Relaxed point defects in Mn4OF6 (P42/nmc)

Each is one defect in a periodic cell, named by the atoms that it adds and removes. Nearby atoms may have rearranged, and its site needn't be the most stable one. Unless it was free, the lattice is the bulk crystal's, which may come from another functional.

One Mn vacancy (F48Mn31O8, net moment 3 μB), relaxed in r2SCAN+U:
87
Lattice="0 0 -10.3021 -7.1687 -7.1687 15.4532 -7.1703 7.1703 -5.1511" pbc="T T T"
Mn -5.358 3.641 -10.083
F -8.769 5.399 -9.457
F -7.338 3.249 -9.05
F -3.396 3.267 -9.04
F -5.358 1.609 -8.498
Mn -7.099 5.408 -7.959
Mn -7.178 1.763 -7.497
Mn -3.538 1.76 -7.489
F -8.928 5.268 -6.881
F -7.007 6.98 -6.57
F -3.899 -0.265 -6.482
O -8.935 1.799 -6.462
F -6.742 3.915 -6.396
F -3.95 3.893 -6.39
F -5.357 1.835 -5.885
Mn -1.731 -0.002 -5.462
Mn -8.918 3.565 -5.437
Mn -5.358 -0.081 -4.901
Mn -5.359 3.477 -4.838
F -8.776 5.34 -4.316
F -7.28 3.105 -4.008
F -3.412 3.076 -4.009
F -7.393 0.11 -3.903
F -3.304 0.126 -3.904
O -5.325 4.976 -3.856
F -10.383 3.375 -3.786
F -5.357 1.569 -3.364
Mn -3.51 -1.858 -2.88
Mn -7.09 5.485 -2.927
Mn -7.146 1.722 -2.284
Mn -3.56 1.719 -2.288
Mn -10.74 1.785 -2.266
F -8.935 5.403 -1.745
F -3.881 -0.347 -1.351
F -10.895 -0.184 -1.437
F -6.841 3.897 -1.375
F -3.846 -3.305 -1.26
F -6.86 -0.328 -1.346
O -8.917 1.829 -1.293
F -5.359 1.794 -0.809
Mn -9.078 0.016 -0.27
Mn -1.636 0.025 -0.256
Mn -8.847 3.624 -0.315
Mn -5.36 -0.035 0.248
Mn -5.35 -3.586 0.29
F -9.103 -1.833 0.836
F -7.483 0.216 1.237
F -3.216 0.236 1.239
O -5.355 -1.802 1.287
F -10.286 3.345 1.287
F -7.512 -3.815 1.389
F -10.381 0.332 1.406
F -5.356 -5.249 1.755
Mn -10.781 -1.679 2.229
Mn -7.163 -1.774 2.267
Mn -3.544 -1.772 2.267
Mn -10.745 1.826 2.828
Mn -7.139 -5.392 2.896
F -8.95 -1.773 3.4
F -11.02 -3.298 3.777
F -13.991 -0.3 3.849
F -11.082 -0.332 3.841
F -6.844 -0.241 3.822
O -8.957 -5.341 3.867
F -3.918 -3.156 3.983
F -6.764 -3.109 4.017
F -12.52 1.792 4.278
F -5.369 -5.206 4.372
Mn -9.039 -3.547 4.845
Mn -8.973 0.001 4.837
Mn -5.355 -3.623 5.368
Mn -12.52 0.038 5.448
F -9.126 -1.766 5.995
O -5.347 -2.024 6.319
F -10.455 0.468 6.314
O -12.525 -1.762 6.424
F -7.623 -3.827 6.458
F -7.489 -6.838 6.555
F -5.362 -4.805 6.938
Mn -7.209 -1.868 7.425
Mn -10.79 -1.776 7.5
Mn -7.133 -5.352 7.985
F -8.963 -1.896 8.58
O -8.944 -5.377 8.993
F -6.85 -3.286 9.052
Mn -8.962 -3.612 10.028
F -7.401 -6.744 11.489
